Relaxed structures: Fm-3m LiF(100) on R-3m KTbS2(10-14)

9 cells of LiF(100) on 2 of KTbS2(10-14), with [01-1] along [1-210]; the film is strained by +2.7% and −4.0% in the plane and +0.5% along its normal. The learned potential PET-MAD placed the film on the substrate, for up to three pairs of terminations. DFT then relaxed up to 6 Å on each side of the interface, with the rest of the substrate held and the rest of the film rigid, and the same atoms of each slab alone.

The interface (81 F, 14 K, 81 Li, 28 S and 14 Tb atoms), relaxed in r2SCAN+rVV10:
218
Lattice="8.0765 0 0 0 8.6423 0 0 0 50.4" pbc="T T F"
K 0.005 5.933 6.897
K 4.044 5.933 6.897
S 2.022 8.427 6.891
S 6.06 8.427 6.891
S 2.021 3.438 7.241
S 6.059 3.438 7.241
Tb 0 1.52 7.272
Tb 4.038 1.52 7.272
S 0 1.644 9.915
S 4.039 1.644 9.915
Tb 2.018 3.558 9.988
Tb 6.057 3.558 9.988
K 2.021 7.818 9.989
K 6.059 7.818 9.989
S 0 5.407 10.168
S 4.038 5.407 10.168
S 2.019 3.533 12.763
S 6.057 3.533 12.763
K 0 1.095 12.941
K 4.038 1.095 12.941
Tb 0 5.416 12.941
Tb 4.038 5.416 12.941
S 2.019 7.299 13.119
S 6.057 7.299 13.119
S 0 5.42 15.707
S 4.038 5.42 15.707
K 2.019 2.982 15.885
K 6.057 2.982 15.885
Tb 2.019 7.303 15.885
Tb 6.057 7.303 15.885
S 0 0.543 16.063
S 4.038 0.543 16.063
S 2.019 7.307 18.652
S 6.057 7.307 18.652
Tb 0 0.547 18.83
Tb 4.038 0.547 18.83
K 0 4.868 18.83
K 4.038 4.868 18.83
S 2.019 2.43 19.008
S 6.057 2.43 19.008
S 4.04 0.544 21.61
S 8.07 0.544 21.609
K 2.018 6.76 21.699
Tb 2.017 2.413 21.765
Tb 6.054 2.417 21.786
K 6.055 6.762 21.783
S 4.037 4.303 21.892
S 8.07 4.303 21.888
S 2.013 2.481 24.522
S 6.053 2.52 24.596
Tb 0.017 4.417 24.592
Tb 4.009 4.417 24.597
S 2.013 6.254 24.682
K 4.035 0.053 24.82
K 8.073 0.052 24.801
S 6.052 6.185 24.908
F 0.512 4.286 26.942
F 3.481 4.289 26.949
Li 1.991 2.749 27.094
Li 1.992 5.942 27.124
Li 7.272 5.861 27.438
F 0.613 1.391 27.479
F 3.364 1.39 27.485
Li 4.749 2.829 27.507
Li 7.303 2.826 27.49
Li 4.777 5.857 27.46
F 0.605 7.265 27.532
F 3.373 7.266 27.539
Li 1.988 0 27.625
F 6.03 4.31 27.628
F 6.025 1.393 27.662
F 6.024 7.293 27.746
Li 4.707 0.008 27.769
Li 7.343 0.008 27.76
F 1.988 2.933 29.43
F 1.988 5.721 29.438
F 1.987 0.015 29.543
Li 0.658 1.487 29.507
Li 3.314 1.487 29.511
F 4.651 2.903 29.529
F 7.401 2.901 29.529
Li 6.028 4.334 29.515
F 4.654 5.747 29.539
F 7.398 5.747 29.54
Li 0.651 7.17 29.509
Li 3.322 7.171 29.513
F 4.659 0.024 29.633
F 7.393 0.024 29.63
Li 6.026 1.47 29.596
Li 0.652 4.33 29.555
Li 3.32 4.33 29.559
Li 6.027 7.19 29.616
Li 1.985 0.009 31.526
F 0.653 1.468 31.542
F 3.321 1.469 31.542
Li 4.674 2.894 31.544
Li 7.374 2.894 31.543
F 0.652 4.328 31.54
F 3.322 4.328 31.54
F 6.025 4.327 31.542
Li 4.673 5.763 31.543
Li 7.375 5.762 31.543
F 0.651 7.194 31.539
F 3.322 7.194 31.539
Li 4.665 0.012 31.554
Li 7.384 0.013 31.552
F 6.025 1.466 31.559
Li 1.985 2.888 31.558
Li 1.985 5.77 31.55
F 6.025 7.198 31.56
F 1.986 0.009 33.543
F 4.678 0.009 33.543
F 7.37 0.009 33.543
Li 0.64 1.449 33.543
Li 3.332 1.449 33.543
Li 6.024 1.449 33.543
F 1.986 2.889 33.543
F 4.678 2.889 33.543
F 7.37 2.889 33.543
Li 0.64 4.33 33.543
Li 3.332 4.33 33.543
Li 6.024 4.33 33.543
F 1.986 5.77 33.543
F 4.678 5.77 33.543
F 7.37 5.77 33.543
Li 0.64 7.211 33.543
Li 3.332 7.211 33.543
Li 6.024 7.211 33.543
Li 1.986 0.009 35.537
Li 4.678 0.009 35.537
Li 7.37 0.009 35.537
F 0.64 1.449 35.537
F 3.332 1.449 35.537
F 6.024 1.449 35.537
Li 1.986 2.889 35.537
Li 4.678 2.889 35.537
Li 7.37 2.889 35.537
F 0.64 4.33 35.537
F 3.332 4.33 35.537
F 6.024 4.33 35.537
Li 1.986 5.77 35.537
Li 4.678 5.77 35.537
Li 7.37 5.77 35.537
F 0.64 7.211 35.537
F 3.332 7.211 35.537
F 6.024 7.211 35.537
F 1.986 0.009 37.53
F 4.678 0.009 37.53
F 7.37 0.009 37.53
Li 0.64 1.449 37.53
Li 3.332 1.449 37.53
Li 6.024 1.449 37.53
F 1.986 2.889 37.53
F 4.678 2.889 37.53
F 7.37 2.889 37.53
Li 0.64 4.33 37.53
Li 3.332 4.33 37.53
Li 6.024 4.33 37.53
F 1.986 5.77 37.53
F 4.678 5.77 37.53
F 7.37 5.77 37.53
Li 0.64 7.211 37.53
Li 3.332 7.211 37.53
Li 6.024 7.211 37.53
Li 1.986 0.009 39.523
Li 4.678 0.009 39.523
Li 7.37 0.009 39.523
F 0.64 1.449 39.523
F 3.332 1.449 39.523
F 6.024 1.449 39.523
Li 1.986 2.889 39.523
Li 4.678 2.889 39.523
Li 7.37 2.889 39.523
F 0.64 4.33 39.523
F 3.332 4.33 39.523
F 6.024 4.33 39.523
Li 1.986 5.77 39.523
Li 4.678 5.77 39.523
Li 7.37 5.77 39.523
F 0.64 7.211 39.523
F 3.332 7.211 39.523
F 6.024 7.211 39.523
F 1.989 0.008 41.519
F 4.682 0.008 41.519
F 7.374 0.008 41.519
Li 0.645 1.451 41.526
Li 3.337 1.451 41.526
Li 6.029 1.451 41.526
F 1.989 2.889 41.519
F 4.682 2.889 41.519
F 7.374 2.889 41.519
Li 0.645 4.331 41.526
Li 3.337 4.331 41.526
Li 6.029 4.331 41.526
F 1.989 5.77 41.519
F 4.682 5.77 41.519
F 7.374 5.77 41.519
Li 0.645 7.212 41.526
Li 3.337 7.212 41.526
Li 6.029 7.212 41.526
Li 1.989 0.007 43.466
Li 4.681 0.007 43.466
Li 7.373 0.007 43.466
F 0.645 1.449 43.549
F 3.337 1.449 43.549
F 6.029 1.449 43.549
Li 1.989 2.888 43.466
Li 4.681 2.888 43.466
Li 7.373 2.888 43.466
F 0.645 4.33 43.549
F 3.337 4.33 43.549
F 6.029 4.33 43.549
Li 1.989 5.768 43.466
Li 4.681 5.768 43.466
Li 7.373 5.768 43.466
F 0.645 7.21 43.549
F 3.337 7.21 43.549
F 6.029 7.21 43.549

The strained slab of Fm-3m LiF(100) alone (81 F and 81 Li atoms), relaxed in r2SCAN+rVV10:
162
Lattice="8.0765 0 0 0 8.6423 0 0 0 30.24" pbc="T T F"
F 0.64 1.446 7.121
F 3.332 1.446 7.121
F 6.024 1.446 7.121
F 0.64 4.327 7.121
F 3.332 4.327 7.121
F 6.024 4.327 7.121
F 0.64 7.208 7.121
F 3.332 7.208 7.121
F 6.024 7.207 7.12
Li 1.986 0.005 7.18
Li 4.678 0.005 7.18
Li 7.37 0.005 7.18
Li 1.986 2.886 7.18
Li 4.677 2.885 7.18
Li 7.37 2.886 7.18
Li 1.986 5.766 7.18
Li 4.678 5.767 7.18
Li 7.37 5.767 7.18
F 1.985 0.006 9.138
F 4.678 0.006 9.138
F 7.37 0.006 9.138
Li 0.638 1.446 9.125
Li 3.33 1.446 9.126
Li 6.023 1.446 9.127
F 1.985 2.887 9.138
F 4.678 2.886 9.138
F 7.37 2.886 9.138
Li 0.639 4.327 9.127
Li 3.33 4.327 9.128
Li 6.023 4.327 9.125
F 1.985 5.768 9.138
F 4.678 5.768 9.138
F 7.37 5.768 9.138
Li 0.638 7.207 9.125
Li 3.33 7.207 9.125
Li 6.023 7.207 9.128
Li 1.983 0.006 11.131
Li 4.675 0.006 11.132
Li 7.368 0.006 11.132
F 0.638 1.447 11.132
F 3.33 1.447 11.132
F 6.023 1.447 11.132
Li 1.983 2.886 11.133
Li 4.676 2.887 11.132
Li 7.367 2.887 11.132
F 0.638 4.328 11.132
F 3.33 4.328 11.132
F 6.023 4.327 11.132
Li 1.983 5.769 11.133
Li 4.676 5.768 11.132
Li 7.367 5.768 11.132
F 0.638 7.208 11.132
F 3.33 7.208 11.132
F 6.023 7.208 11.132
F 1.983 0.007 13.128
F 4.675 0.007 13.128
F 7.367 0.007 13.128
Li 0.637 1.447 13.128
Li 3.329 1.447 13.128
Li 6.021 1.447 13.128
F 1.983 2.888 13.128
F 4.675 2.888 13.128
F 7.367 2.888 13.128
Li 0.637 4.328 13.128
Li 3.329 4.328 13.128
Li 6.021 4.328 13.128
F 1.983 5.769 13.128
F 4.675 5.769 13.128
F 7.367 5.769 13.128
Li 0.637 7.209 13.128
Li 3.329 7.209 13.128
Li 6.021 7.209 13.128
Li 1.983 0.007 15.121
Li 4.675 0.007 15.121
Li 7.367 0.007 15.121
F 0.637 1.447 15.121
F 3.329 1.447 15.121
F 6.021 1.447 15.121
Li 1.983 2.888 15.121
Li 4.675 2.888 15.121
Li 7.367 2.888 15.121
F 0.637 4.328 15.121
F 3.329 4.328 15.121
F 6.021 4.328 15.121
Li 1.983 5.769 15.121
Li 4.675 5.769 15.121
Li 7.367 5.769 15.121
F 0.637 7.209 15.121
F 3.329 7.209 15.121
F 6.021 7.209 15.121
F 1.983 0.007 17.115
F 4.675 0.007 17.115
F 7.367 0.007 17.115
Li 0.637 1.447 17.115
Li 3.329 1.447 17.115
Li 6.021 1.447 17.115
F 1.983 2.888 17.115
F 4.675 2.888 17.115
F 7.367 2.888 17.115
Li 0.637 4.328 17.115
Li 3.329 4.328 17.115
Li 6.021 4.328 17.115
F 1.983 5.769 17.115
F 4.675 5.769 17.115
F 7.367 5.769 17.115
Li 0.637 7.209 17.115
Li 3.329 7.209 17.115
Li 6.021 7.209 17.115
Li 1.983 0.007 19.108
Li 4.675 0.007 19.108
Li 7.367 0.007 19.108
F 0.637 1.447 19.108
F 3.329 1.447 19.108
F 6.021 1.447 19.108
Li 1.983 2.888 19.108
Li 4.675 2.888 19.108
Li 7.367 2.888 19.108
F 0.637 4.328 19.108
F 3.329 4.328 19.108
F 6.021 4.328 19.108
Li 1.983 5.769 19.108
Li 4.675 5.769 19.108
Li 7.367 5.769 19.108
F 0.637 7.209 19.108
F 3.329 7.209 19.108
F 6.021 7.209 19.108
F 1.986 0.006 21.103
F 4.679 0.006 21.103
F 7.371 0.006 21.103
Li 0.642 1.449 21.111
Li 3.334 1.449 21.111
Li 6.026 1.449 21.111
F 1.986 2.887 21.103
F 4.679 2.887 21.103
F 7.371 2.887 21.103
Li 0.642 4.33 21.111
Li 3.334 4.33 21.111
Li 6.026 4.33 21.111
F 1.986 5.768 21.103
F 4.679 5.768 21.103
F 7.371 5.768 21.103
Li 0.642 7.211 21.111
Li 3.334 7.211 21.111
Li 6.026 7.211 21.111
Li 1.986 0.005 23.051
Li 4.678 0.005 23.051
Li 7.37 0.005 23.051
F 0.642 1.447 23.134
F 3.334 1.447 23.134
F 6.026 1.447 23.134
Li 1.986 2.886 23.051
Li 4.678 2.886 23.051
Li 7.37 2.886 23.051
F 0.642 4.328 23.134
F 3.334 4.328 23.134
F 6.026 4.328 23.134
Li 1.986 5.767 23.051
Li 4.678 5.767 23.051
Li 7.37 5.767 23.051
F 0.642 7.209 23.134
F 3.334 7.209 23.134
F 6.026 7.209 23.134
